Relaxed structures from a DFT study of Ni on Sc's site at the superlattice intrinsic stacking fault on (111) in Al3Sc (Pm-3m)

They can include metastable forms and reference structures, such as a clean host or a free molecule. Learned potentials proposed many of the starting structures, and made any amorphous part.

A guest at one site (Al90NiSc29), relaxed in r2SCAN:
120
Lattice="8.6692 -5.0052 0 0 10.0104 0 -2.8897 -1.6684 23.5511" pbc="T T T"
Sc 5.781 -3.332 1.207
Al 1.447 -0.83 1.204
Al 4.336 -0.83 1.206
Al 7.227 -0.83 1.206
Al 0.002 1.673 1.204
Sc 2.891 1.672 1.206
Al 5.78 1.672 1.205
Al 1.447 4.175 1.206
Al 4.335 4.175 1.205
Al 7.225 4.174 1.201
Sc 0.002 6.677 1.207
Al 2.892 6.679 1.206
Al 7.221 -4.17 3.568
Sc 2.885 -1.667 3.569
Al 5.775 -1.665 3.568
Al 1.441 0.835 3.567
Al 4.332 0.835 3.569
Al 7.22 0.835 3.568
Sc -0.004 3.337 3.569
Al 2.886 3.339 3.569
Sc 5.776 3.338 3.569
Al 1.443 5.839 3.568
Al 4.33 5.84 3.568
Al -0.004 8.344 3.568
Al 4.324 -2.502 5.936
Al 7.219 -2.502 5.934
Sc -0.008 -0.002 5.944
Al 2.882 -0.004 5.935
Sc 5.771 -0.002 5.945
Al 1.435 2.502 5.935
Al 4.33 2.503 5.933
Al 7.212 2.503 5.934
Al -0.008 5.001 5.936
Sc 2.881 5.003 5.945
Al 5.771 5 5.934
Al 1.44 7.508 5.934
Sc 5.77 -3.341 8.295
Al 1.439 -0.842 8.297
Al 4.316 -0.84 8.301
Al 7.221 -0.839 8.298
Al -0.013 1.672 8.297
Sc 2.88 1.666 8.296
Al 5.768 1.672 8.289
Al 1.428 4.163 8.301
Al 4.329 4.165 8.289
Al 7.209 4.165 8.292
Sc -0.011 6.673 8.295
Al 2.881 6.678 8.298
Al 7.277 -4.228 10.637
Al 5.765 -1.577 10.627
Al 1.342 0.778 10.628
Al 4.398 0.789 10.629
Al 7.135 0.792 10.632
Al 2.879 3.419 10.629
Al 1.514 5.786 10.627
Al 4.251 5.788 10.632
Al -0.026 8.421 10.637
Sc 2.873 -1.673 10.68
Sc -0.015 3.329 10.68
Sc 5.767 3.333 10.669
Sc 5.763 -3.293 12.929
Sc 2.838 1.642 12.92
Sc 0.027 6.642 12.929
Al 2.91 -3.448 12.989
Al 1.324 -0.811 12.991
Al 4.39 -0.77 12.984
Al -0.043 1.557 12.991
Al 5.754 1.677 13.022
Al 4.327 4.15 13.022
Al -1.534 4.249 12.989
Al 1.525 4.192 12.984
Al -1.504 -0.865 13.093
Al 4.417 -4.286 15.313
Al -0.021 -1.68 15.32
Sc 2.889 -1.683 15.3
Al 5.771 -1.672 15.315
Al -1.468 0.826 15.32
Al 1.447 0.839 15.304
Al 4.348 0.91 15.3
Sc -0.016 3.348 15.3
Al 2.959 3.315 15.3
Al 1.435 5.839 15.315
Al -1.506 5.973 15.313
Ni 6.27 3.624 15.789
Al 4.413 2.551 17.565
Al 5.789 -4.984 17.683
Al 1.453 -2.49 17.669
Al 4.346 -2.513 17.656
Sc 0.034 0.023 17.661
Al 2.913 0.024 17.651
Sc 5.784 -0.019 17.658
Al -1.433 2.508 17.669
Al 1.474 2.516 17.651
Al -0.006 5.025 17.656
Sc 2.872 5.024 17.658
Al -1.425 7.51 17.683
Al 2.9 -3.328 20.029
Sc 5.791 -3.324 20.036
Al -1.427 -0.821 20.029
Al 1.46 -0.818 20.027
Al 4.344 -0.822 20.024
Al 0.019 1.679 20.027
Sc 2.911 1.684 20.021
Al 5.791 1.679 20.008
Al -1.435 4.18 20.029
Al 1.457 4.178 20.024
Al 4.347 4.181 20.008
Sc 0.014 6.682 20.036
Al 4.343 -4.164 22.394
Al 0.008 -1.659 22.393
Sc 2.899 -1.66 22.39
Al 5.787 -1.66 22.394
Al -1.435 0.842 22.393
Al 1.454 0.843 22.391
Al 4.342 0.842 22.39
Sc 0.009 3.345 22.39
Al 2.897 3.344 22.39
Sc 5.787 3.344 22.375
Al -1.437 5.848 22.394
Al 1.453 5.846 22.394

A guest at one site (Al90NiSc29), relaxed in r2SCAN:
120
Lattice="8.6692 -5.0052 0 0 10.0104 0 -2.8897 -1.6684 23.5511" pbc="T T T"
Sc 5.776 -3.335 1.205
Al 1.444 -0.834 1.209
Al 4.334 -0.833 1.204
Al 7.221 -0.831 1.204
Al -0.004 1.672 1.209
Sc 2.889 1.671 1.194
Al 5.777 1.67 1.204
Al 1.443 4.174 1.204
Al 4.332 4.173 1.204
Al 7.22 4.172 1.21
Sc -0.003 6.675 1.205
Al 2.888 6.674 1.204
Al 7.226 -4.169 3.566
Sc 2.891 -1.666 3.564
Al 5.781 -1.663 3.567
Al 1.444 0.837 3.562
Al 4.337 0.836 3.564
Al 7.224 0.837 3.566
Sc 0 3.341 3.564
Al 2.89 3.343 3.564
Sc 5.78 3.34 3.564
Al 1.448 5.842 3.567
Al 4.334 5.842 3.566
Al 0 8.347 3.566
Al 4.337 -2.495 5.926
Al 7.23 -2.496 5.923
Sc 0.005 0.006 5.936
Al 2.895 0.004 5.924
Sc 5.783 0.006 5.939
Al 1.448 2.51 5.924
Al 4.341 2.51 5.925
Al 7.228 2.509 5.924
Al 0.005 5.009 5.926
Sc 2.894 5.011 5.939
Al 5.784 5.01 5.924
Al 1.451 7.514 5.923
Sc 5.791 -3.328 8.283
Al 1.458 -0.828 8.28
Al 4.337 -0.83 8.284
Al 7.241 -0.828 8.282
Al 0.01 1.682 8.28
Sc 2.899 1.677 8.286
Al 5.789 1.684 8.282
Al 1.447 4.176 8.284
Al 4.35 4.176 8.282
Al 7.23 4.178 8.283
Sc 0.011 6.684 8.283
Al 2.9 6.69 8.282
Al 7.303 -4.202 10.622
Sc 2.9 -1.656 10.643
Al 5.791 -1.578 10.625
Al 1.387 0.804 10.622
Al 4.418 0.803 10.625
Al 7.167 0.803 10.627
Sc 0.013 3.344 10.643
Sc 5.793 3.348 10.643
Al 2.901 3.43 10.625
Al 1.526 5.809 10.625
Al 4.277 5.81 10.627
Al 0.009 8.431 10.622
Sc 2.907 1.681 12.946
Al 2.9 -3.408 12.977
Sc 5.792 -3.326 12.954
Al -1.352 -0.777 12.98
Al 1.379 -0.776 12.979
Al 4.418 -0.78 12.974
Al 0.015 1.588 12.979
Al 5.797 1.598 12.978
Al -1.505 4.221 12.977
Al 1.531 4.221 12.974
Al 4.279 4.227 12.978
Sc 0.012 6.684 12.954
Al 4.377 -4.166 15.33
Sc 2.931 -1.672 15.299
Al 5.813 -1.68 15.331
Al 4.328 0.836 15.324
Al 2.885 3.335 15.324
Sc 5.763 3.331 15.297
Sc 0.014 3.379 15.299
Al -1.422 5.879 15.33
Al 1.449 5.879 15.331
Al 0.016 -1.584 15.382
Al -1.367 0.811 15.382
Al 1.42 0.823 15.361
Al 5.874 -5.011 17.677
Al 4.356 -2.496 17.673
Al 1.396 -2.38 17.669
Al 2.804 0.012 17.661
Sc 5.799 0.007 17.662
Al -1.367 2.404 17.669
Al 1.409 2.428 17.661
Al 4.344 2.511 17.679
Al 0.013 5.025 17.673
Sc 2.903 5.023 17.662
Al -1.405 7.598 17.677
Ni -0.27 -0.152 18.269
Al 2.872 -3.316 20.017
Sc 5.753 -3.323 20.043
Al 1.412 -0.806 19.997
Al 4.32 -0.827 20.013
Al 0.005 1.631 19.997
Sc 2.917 1.687 20.044
Al 5.784 1.664 20.032
Al -1.439 4.15 20.017
Al 1.441 4.16 20.013
Al 4.33 4.182 20.032
Sc -0.004 6.648 20.043
Al -1.493 -0.859 20.107
Al 4.323 -4.164 22.396
Al -0.006 -1.677 22.398
Sc 2.881 -1.661 22.387
Al 5.774 -1.665 22.39
Al -1.458 0.839 22.398
Al 1.444 0.837 22.382
Al 4.331 0.834 22.395
Sc -0.001 3.33 22.387
Al 2.884 3.339 22.395
Sc 5.766 3.332 22.411
Al -1.448 5.831 22.396
Al 1.442 5.837 22.39

A guest at one site (Al90NiSc29), relaxed in r2SCAN:
120
Lattice="8.6692 -5.0052 0 0 10.0104 0 -2.8897 -1.6684 23.5511" pbc="T T T"
Sc 5.803 -3.318 1.219
Al 1.469 -0.816 1.217
Al 4.352 -0.817 1.204
Al 7.248 -0.816 1.209
Al 0.025 1.686 1.217
Sc 2.917 1.688 1.197
Al 5.804 1.684 1.183
Al 1.465 4.182 1.204
Al 4.357 4.19 1.183
Al 7.254 4.191 1.199
Sc 0.026 6.69 1.219
Al 2.915 6.69 1.209
Sc 5.798 3.351 3.541
Al 7.248 -4.159 3.574
Sc 2.91 -1.656 3.57
Al 5.797 -1.652 3.578
Al 1.466 0.85 3.574
Al 4.355 0.847 3.568
Al 7.24 0.848 3.572
Sc 0.018 3.353 3.57
Al 2.908 3.353 3.568
Al 1.465 5.851 3.578
Al 4.351 5.851 3.572
Al 0.02 8.361 3.574
Al 4.348 -2.49 5.937
Al 7.241 -2.49 5.937
Al 2.903 0.009 5.934
Sc 5.792 0.011 5.949
Al 1.457 2.515 5.934
Al 4.35 2.515 5.926
Al 7.237 2.515 5.931
Al 0.014 5.015 5.937
Sc 2.903 5.016 5.949
Al 5.794 5.015 5.931
Al 1.461 7.521 5.937
Sc 0.016 0.013 5.951
Sc 5.79 -3.329 8.302
Al 1.464 -0.83 8.29
Al 4.337 -0.83 8.292
Al 7.242 -0.829 8.29
Al 0.011 1.687 8.29
Sc 2.902 1.679 8.294
Al 5.791 1.686 8.29
Al 1.447 4.176 8.292
Al 4.352 4.177 8.29
Al 7.228 4.176 8.292
Sc 0.01 6.683 8.302
Al 2.9 6.692 8.29
Al 7.302 -4.207 10.64
Al 5.78 -1.579 10.64
Al 1.386 0.803 10.641
Al 4.402 0.803 10.641
Al 7.154 0.8 10.64
Al 2.893 3.416 10.641
Al 1.52 5.8 10.64
Al 4.267 5.8 10.64
Al 0.005 8.432 10.64
Sc 2.894 -1.665 10.656
Sc 0.003 3.344 10.656
Sc 5.786 3.344 10.652
Al 2.889 -3.419 12.986
Sc 5.775 -3.335 12.968
Al -1.383 -0.795 12.988
Al 1.37 -0.791 12.986
Al 4.401 -0.79 12.989
Al -0.003 1.587 12.986
Al 5.776 1.594 12.991
Sc 2.888 1.671 12.993
Al -1.519 4.216 12.986
Al 1.514 4.211 12.989
Al 4.266 4.21 12.991
Sc -0.004 6.674 12.968
Al 4.337 -4.17 15.335
Al -0.015 -1.681 15.334
Sc 2.881 -1.672 15.324
Al 5.772 -1.677 15.332
Al -1.466 0.832 15.334
Al 1.438 0.833 15.333
Sc -0.011 3.336 15.324
Sc 5.761 3.33 15.345
Al -1.446 5.846 15.335
Al 1.431 5.842 15.332
Al 4.318 0.838 15.356
Al 2.881 3.325 15.356
Al 5.759 -5.012 17.702
Al 1.431 -2.503 17.686
Al 4.333 -2.483 17.697
Sc -0.034 -0.016 17.666
Al 2.884 -0.005 17.68
Sc 5.806 -0.009 17.67
Al -1.455 2.496 17.686
Al 1.435 2.505 17.68
Al 0.013 4.999 17.697
Sc 2.892 5.038 17.67
Al -1.463 7.498 17.702
Al 4.253 2.459 17.811
Ni 2.354 1.362 19.58
Al 2.903 -3.334 20.04
Sc 5.781 -3.312 20.048
Al -1.442 -0.829 20.049
Al 1.448 -0.83 20.038
Al 4.269 -0.701 20.043
Al 0.003 1.674 20.038
Al 1.524 4.053 20.043
Al -1.439 4.186 20.04
Sc 0.02 6.668 20.048
Al 5.725 1.686 20.061
Al 4.319 4.119 20.061
Al 1.534 0.889 22.272
Al 4.332 0.884 22.347
Al 2.928 3.314 22.347
Al 4.361 -4.163 22.402
Sc 2.909 -1.687 22.404
Al 0.035 -1.647 22.39
Al 5.778 -1.639 22.397
Al -1.412 0.859 22.39
Sc -0.01 3.368 22.404
Sc 5.83 3.369 22.418
Al 1.467 5.829 22.397
Al -1.428 5.863 22.402

A guest at one site (Al90NiSc29), relaxed in r2SCAN:
120
Lattice="8.6692 -5.0052 0 0 10.0104 0 -2.8897 -1.6684 23.5511" pbc="T T T"
Sc 5.752 -3.324 1.208
Al 7.232 -0.858 1.189
Al 1.407 -0.803 1.154
Al 4.321 -0.828 1.183
Al 0.006 1.625 1.154
Sc 2.916 1.687 1.214
Al 5.784 1.663 1.205
Al 1.441 4.161 1.183
Al 4.329 4.182 1.205
Sc -0.006 6.648 1.208
Al 2.87 6.697 1.189
Al 7.176 4.146 1.27
Al 1.438 0.833 3.546
Al 7.212 -4.169 3.565
Sc 2.878 -1.661 3.555
Al 5.773 -1.665 3.56
Al 4.332 0.831 3.566
Al 7.219 0.825 3.565
Sc -0.003 3.328 3.555
Al 2.882 3.341 3.566
Sc 5.765 3.332 3.578
Al 1.442 5.837 3.56
Al 4.321 5.845 3.565
Al -0.007 8.335 3.565
Al 4.33 -2.498 5.925
Al 7.224 -2.498 5.924
Sc -0.001 0.002 5.924
Al 2.888 -0.001 5.925
Sc 5.778 0.001 5.938
Al 1.44 2.506 5.925
Al 4.334 2.506 5.93
Al 7.222 2.503 5.928
Al -0.002 5.004 5.925
Sc 2.887 5.008 5.938
Al 5.776 5.008 5.928
Al 1.445 7.51 5.924
Sc 5.782 -3.331 8.286
Al 1.455 -0.834 8.279
Al 4.329 -0.834 8.284
Al 7.235 -0.833 8.281
Al 0.002 1.682 8.279
Sc 2.892 1.673 8.29
Al 5.782 1.681 8.281
Al 1.44 4.17 8.284
Al 4.344 4.172 8.281
Al 7.218 4.17 8.28
Sc 0.003 6.678 8.286
Al 2.894 6.687 8.281
Al 7.299 -4.207 10.622
Sc 2.895 -1.662 10.649
Al 5.785 -1.579 10.624
Al 1.376 0.798 10.626
Al 4.413 0.799 10.623
Al 7.159 0.801 10.625
Sc 0.006 3.343 10.649
Sc 5.786 3.344 10.645
Al 2.896 3.427 10.623
Al 1.522 5.804 10.624
Al 4.27 5.805 10.625
Al 0.003 8.429 10.622
Sc 2.894 1.674 12.948
Al 2.9 -3.413 12.975
Sc 5.787 -3.326 12.95
Al -1.374 -0.79 12.979
Al 1.379 -0.786 12.975
Al 4.414 -0.783 12.973
Al 0.006 1.593 12.975
Al 5.788 1.602 12.98
Al -1.508 4.223 12.975
Al 1.526 4.219 12.973
Al 4.279 4.217 12.98
Sc 0.01 6.68 12.95
Al 4.356 -4.157 15.318
Al 0.009 -1.67 15.32
Sc 2.899 -1.66 15.312
Al 5.789 -1.665 15.314
Al -1.445 0.848 15.32
Al 1.462 0.847 15.312
Al 4.337 0.85 15.32
Sc 0.009 3.346 15.312
Al 2.902 3.336 15.32
Sc 5.789 3.345 15.347
Al -1.425 5.855 15.318
Al 1.449 5.851 15.314
Al 5.796 -4.985 17.693
Al 1.457 -2.49 17.675
Al 4.349 -2.495 17.676
Sc 0.019 0.014 17.656
Al 2.907 0.012 17.676
Sc 5.793 0.011 17.66
Al -1.431 2.512 17.675
Al 1.461 2.517 17.676
Al 4.345 2.512 17.695
Al 0.011 5.019 17.676
Sc 2.904 5.016 17.66
Al -1.423 7.517 17.693
Al 2.927 -3.34 20.045
Sc 5.799 -3.286 20.032
Al 1.45 -0.833 20.038
Al 4.353 -0.8 20.046
Al 0.001 1.677 20.038
Sc 2.872 1.661 20.028
Al -1.432 4.209 20.045
Al 1.481 4.174 20.046
Sc 0.051 6.67 20.032
Al -1.46 -0.839 20.086
Al 5.798 1.746 20.1
Al 4.408 4.153 20.1
Al 4.413 -4.268 22.39
Al -0.075 -1.654 22.384
Sc 2.912 -1.662 22.391
Al 5.795 -1.649 22.392
Al -1.473 0.767 22.384
Al 1.457 0.844 22.4
Al 4.37 0.913 22.399
Al 2.973 3.333 22.399
Sc 0.014 3.358 22.391
Al 1.466 5.848 22.392
Al -1.493 5.961 22.39
Ni 5.478 3.166 22.947

A guest at one site (Al90NiSc29), relaxed in r2SCAN:
120
Lattice="8.6692 -5.0052 0 0 10.0104 0 -2.8897 -1.6684 23.5511" pbc="T T T"
Sc 5.779 -3.335 1.213
Al 1.445 -0.831 1.211
Al 4.335 -0.832 1.209
Al 7.224 -0.832 1.21
Al 0 1.67 1.211
Sc 2.891 1.672 1.211
Al 5.78 1.67 1.209
Al 1.445 4.174 1.209
Al 4.334 4.174 1.209
Al 7.224 4.174 1.206
Sc -0.001 6.677 1.213
Al 2.889 6.677 1.21
Al 7.224 -4.171 3.578
Sc 2.887 -1.668 3.573
Al 5.776 -1.666 3.58
Al 1.445 0.837 3.577
Al 4.332 0.835 3.578
Al 7.22 0.836 3.579
Sc -0.003 3.339 3.573
Al 2.887 3.338 3.578
Sc 5.777 3.338 3.569
Al 1.443 5.839 3.58
Al 4.332 5.839 3.579
Al -0.002 8.346 3.578
Al 4.328 -2.501 5.95
Al 7.221 -2.501 5.947
Sc -0.001 0.002 5.948
Al 2.884 -0.004 5.941
Al 1.436 2.504 5.941
Al 4.336 2.506 5.94
Al 7.216 2.506 5.949
Al -0.005 5.002 5.95
Al 5.776 5 5.949
Al 1.442 7.508 5.947
Sc 5.77 0.002 5.954
Sc 2.885 5 5.954
Sc 5.775 -3.333 8.33
Al 1.449 -0.833 8.301
Al 4.317 -0.828 8.308
Al 7.213 -0.827 8.296
Al 0.001 1.676 8.301
Sc 2.884 1.668 8.321
Al 5.767 1.682 8.304
Al 1.439 4.157 8.308
Al 4.338 4.158 8.304
Al 7.223 4.173 8.287
Sc -0.001 6.672 8.33
Al 2.888 6.664 8.296
Al 7.326 -4.19 10.645
Sc 2.881 -1.725 10.649
Al 7.12 0.815 10.647
Sc -0.055 3.361 10.649
Sc 5.826 3.366 10.649
Al 4.264 5.762 10.647
Al 0.032 8.444 10.645
Al 5.73 -1.536 10.663
Al 1.448 0.839 10.711
Al 1.532 5.735 10.663
Al 4.287 0.873 10.768
Al 2.897 3.281 10.768
Sc 5.783 -3.305 12.94
Sc 0.027 6.665 12.94
Al 2.895 -3.461 12.978
Al -1.325 -0.763 12.975
Al 1.44 -0.737 12.97
Al 4.296 -0.671 12.985
Al 0.08 1.62 12.97
Al 5.854 1.623 12.986
Al 1.565 4.06 12.985
Al -1.552 4.241 12.978
Al 4.33 4.262 12.986
Ni 3.576 2.067 13.182
Al 1.502 0.87 15.203
Al 4.363 -4.16 15.31
Al 0.031 -1.661 15.302
Sc 2.89 -1.703 15.316
Al 5.762 -1.642 15.292
Al -1.425 0.862 15.302
Al 4.31 0.865 15.256
Al 2.902 3.304 15.256
Sc -0.032 3.359 15.316
Sc 5.823 3.365 15.323
Al 1.457 5.815 15.292
Al -1.424 5.863 15.31
Al 2.895 0.015 17.638
Sc 5.785 0.014 17.645
Al 1.458 2.503 17.638
Al 4.339 2.508 17.648
Sc 2.902 5.007 17.645
Al 5.794 -4.991 17.667
Al 1.451 -2.498 17.668
Al 4.345 -2.494 17.67
Sc 0.013 0.01 17.653
Al -1.44 2.51 17.668
Al 0.01 5.014 17.67
Al -1.428 7.517 17.667
Al 2.898 -3.333 20.031
Sc 5.787 -3.33 20.033
Al -1.436 -0.827 20.032
Al 1.453 -0.827 20.027
Al 4.34 -0.827 20.027
Al 0.007 1.676 20.027
Sc 2.896 1.674 20.008
Al 5.786 1.675 20.027
Al -1.44 4.18 20.031
Al 1.451 4.176 20.027
Al 4.341 4.177 20.027
Sc 0.008 6.681 20.033
Al 4.338 -4.167 22.396
Al 0.005 -1.663 22.393
Sc 2.895 -1.665 22.397
Al 5.783 -1.661 22.395
Al -1.44 0.84 22.393
Al 1.449 0.839 22.391
Al 4.34 0.839 22.39
Sc 0.003 3.343 22.397
Al 2.894 3.343 22.39
Sc 5.784 3.342 22.396
Al -1.442 5.844 22.396
Al 1.451 5.843 22.395

A guest at one site (Al90NiSc29), relaxed in r2SCAN:
120
Lattice="8.6692 -5.0052 0 0 10.0104 0 -2.8897 -1.6684 23.5511" pbc="T T T"
Sc 5.777 -3.33 1.212
Al 1.444 -0.828 1.208
Al 4.332 -0.828 1.21
Al 7.223 -0.827 1.213
Al -0.001 1.675 1.21
Sc 2.887 1.674 1.212
Al 5.777 1.673 1.213
Al 1.442 4.177 1.211
Al 4.331 4.178 1.214
Al 7.222 4.177 1.208
Sc -0.001 6.68 1.213
Al 2.889 6.681 1.211
Al 7.228 -4.168 3.575
Sc 2.892 -1.665 3.574
Al 5.782 -1.663 3.575
Al 1.447 0.837 3.573
Al 4.339 0.836 3.575
Al 7.227 0.837 3.575
Sc 0.002 3.339 3.575
Al 2.892 3.341 3.575
Sc 5.783 3.34 3.576
Al 1.45 5.841 3.574
Al 4.337 5.843 3.574
Al 0.004 8.346 3.575
Al 4.339 -2.5 5.942
Al 7.235 -2.5 5.941
Al 2.898 -0.002 5.942
Al 1.45 2.505 5.942
Al 4.347 2.505 5.939
Al 7.229 2.505 5.941
Al 0.009 5.003 5.942
Sc 2.898 5.006 5.95
Al 5.787 5.002 5.94
Al 1.456 7.51 5.94
Sc 0.008 0 5.952
Sc 5.788 0 5.951
Sc 5.793 -3.339 8.301
Al 1.465 -0.839 8.304
Al 4.341 -0.837 8.307
Al 7.245 -0.838 8.304
Al 0.012 1.674 8.303
Sc 2.905 1.669 8.3
Al 5.793 1.673 8.296
Al 1.454 4.164 8.307
Al 4.353 4.167 8.295
Al 7.234 4.167 8.299
Sc 0.015 6.673 8.304
Al 2.907 6.679 8.304
Al 7.31 -4.221 10.637
Al 5.794 -1.576 10.633
Al 1.379 0.784 10.633
Al 4.425 0.793 10.637
Al 7.161 0.79 10.636
Al 2.917 3.417 10.642
Al 1.55 5.783 10.634
Al 4.283 5.784 10.644
Al 0.011 8.427 10.636
Sc 2.908 -1.674 10.685
Sc 0.02 3.333 10.685
Sc 5.795 3.334 10.675
Sc 5.795 -3.292 12.935
Sc 2.862 1.638 12.934
Sc 0.051 6.648 12.926
Al 2.935 -3.447 12.997
Al -1.435 -0.852 13.026
Al 1.365 -0.811 12.989
Al 4.423 -0.756 12.993
Al -0.018 1.56 12.993
Al 5.805 1.677 13.028
Al -1.501 4.237 12.99
Al 1.566 4.194 12.996
Al 4.395 4.141 13.101
Al 4.354 -4.174 15.323
Al -0.073 -1.69 15.306
Sc 2.9 -1.656 15.305
Al 5.784 -1.67 15.321
Al -1.531 0.72 15.323
Al 1.454 0.837 15.319
Al 4.395 0.97 15.321
Sc -0.003 3.325 15.305
Al 2.91 3.328 15.325
Al 1.441 5.844 15.311
Al -1.458 5.915 15.304
Ni 5.288 3.635 15.794
Al -1.52 7.557 17.571
Al 5.772 -4.981 17.69
Al 1.415 -2.487 17.658
Al 4.323 -2.494 17.673
Sc 0.018 0.021 17.664
Al 2.896 0.022 17.662
Sc 5.776 -0.017 17.664
Al -1.456 2.494 17.663
Al 1.437 2.517 17.674
Al 4.318 2.508 17.687
Al -0.024 5.032 17.656
Sc 2.857 5.03 17.666
Al 2.873 -3.322 20.032
Sc 5.769 -3.321 20.042
Al -1.456 -0.823 20.014
Al 1.432 -0.824 20.029
Al 4.326 -0.823 20.035
Al -0.008 1.678 20.035
Sc 2.879 1.68 20.042
Al 5.77 1.682 20.014
Al -1.453 4.186 20.03
Al 1.429 4.187 20.033
Al 4.318 4.187 20.034
Sc -0.019 6.69 20.027
Al 4.329 -4.16 22.401
Al -0.006 -1.66 22.396
Sc 2.884 -1.657 22.396
Al 5.775 -1.657 22.401
Al -1.45 0.843 22.397
Al 1.438 0.843 22.401
Al 4.332 0.843 22.397
Sc -0.005 3.347 22.396
Al 2.883 3.349 22.399
Sc 5.776 3.346 22.381
Al -1.448 5.851 22.397
Al 1.438 5.851 22.397

A guest at one site (Al90NiSc29), relaxed in r2SCAN:
120
Lattice="8.6692 -5.0052 0 0 10.0104 0 -2.8897 -1.6684 23.5511" pbc="T T T"
Sc 5.791 -3.325 1.211
Al 1.455 -0.823 1.208
Al 4.345 -0.824 1.211
Al 7.237 -0.825 1.214
Al 0.012 1.677 1.208
Sc 2.901 1.679 1.198
Al 5.793 1.681 1.213
Al 1.456 4.181 1.211
Al 4.349 4.183 1.213
Al 7.24 4.184 1.208
Sc 0.013 6.684 1.211
Al 2.901 6.685 1.214
Al 7.232 -4.165 3.57
Sc 2.896 -1.661 3.571
Al 5.786 -1.658 3.574
Al 1.45 0.841 3.566
Al 4.343 0.841 3.571
Al 7.231 0.842 3.574
Sc 0.006 3.344 3.571
Al 2.896 3.347 3.571
Sc 5.787 3.345 3.57
Al 1.454 5.846 3.574
Al 4.341 5.847 3.574
Al 0.006 8.352 3.57
Al 4.333 -2.497 5.934
Al 7.227 -2.497 5.93
Sc 0.002 0.005 5.942
Al 2.892 0.002 5.932
Sc 5.779 0.004 5.948
Al 1.444 2.509 5.932
Al 4.338 2.508 5.932
Al 7.224 2.508 5.932
Al 0.001 5.007 5.934
Sc 2.89 5.009 5.948
Al 5.78 5.009 5.932
Al 1.448 7.513 5.93
Sc 5.778 -3.335 8.293
Al 1.447 -0.834 8.289
Al 4.325 -0.836 8.293
Al 7.229 -0.836 8.291
Al -0.002 1.676 8.289
Sc 2.887 1.671 8.291
Al 5.776 1.678 8.289
Al 1.435 4.169 8.293
Al 4.338 4.169 8.289
Al 7.218 4.171 8.289
Sc -0.003 6.678 8.293
Al 2.888 6.684 8.291
Al 7.286 -4.213 10.63
Al 5.769 -1.587 10.634
Al 1.37 0.795 10.636
Al 4.392 0.794 10.638
Al 7.143 0.792 10.633
Sc 5.774 3.337 10.649
Al 2.88 3.412 10.638
Al 1.506 5.795 10.634
Al 4.254 5.796 10.633
Al -0.009 8.422 10.63
Sc 2.878 -1.669 10.654
Sc -0.009 3.333 10.654
Al 2.873 -3.423 12.985
Sc 5.762 -3.34 12.956
Al -1.38 -0.793 12.982
Al 1.349 -0.79 12.998
Al 4.39 -0.794 12.989
Al -0.013 1.569 12.998
Al 5.768 1.581 12.98
Sc 2.872 1.662 12.978
Al -1.531 4.205 12.985
Al 1.504 4.205 12.989
Al 4.25 4.21 12.98
Sc -0.015 6.666 12.956
Al 4.336 -4.182 15.328
Sc 2.9 -1.687 15.31
Al 5.787 -1.695 15.334
Al 4.296 0.824 15.343
Al 2.858 3.314 15.343
Sc 5.738 3.317 15.298
Sc -0.014 3.361 15.31
Al -1.457 5.852 15.328
Al 1.422 5.865 15.334
Al -0.029 -1.625 15.378
Al -1.425 0.793 15.378
Al 1.354 0.786 15.442
Al 5.848 -5.013 17.662
Al 4.333 -2.504 17.685
Al 1.375 -2.372 17.684
Al 2.868 0 17.688
Sc 5.781 -0.012 17.67
Al -1.37 2.383 17.684
Al 1.431 2.489 17.688
Al 4.333 2.505 17.676
Al -0.005 5.01 17.685
Sc 2.877 5.018 17.67
Al -1.421 7.577 17.662
Ni 0.505 0.295 18.227
Al -1.352 -0.777 19.923
Al 2.888 -3.32 20.029
Sc 5.764 -3.315 20.047
Al 4.352 -0.818 20.042
Al 5.808 1.692 20.02
Al -1.434 4.167 20.029
Al 1.464 4.183 20.042
Al 4.366 4.189 20.02
Sc 0.008 6.656 20.047
Al 1.476 -0.833 20.069
Al 0.013 1.701 20.069
Sc 2.929 1.695 20.051
Al 4.352 -4.161 22.397
Al 0.017 -1.656 22.385
Sc 2.91 -1.657 22.407
Al 5.794 -1.655 22.402
Al -1.429 0.849 22.385
Al 1.472 0.854 22.41
Al 4.358 0.854 22.4
Sc 0.017 3.354 22.407
Al 2.916 3.353 22.4
Sc 5.809 3.358 22.382
Al -1.432 5.855 22.397
Al 1.461 5.851 22.402
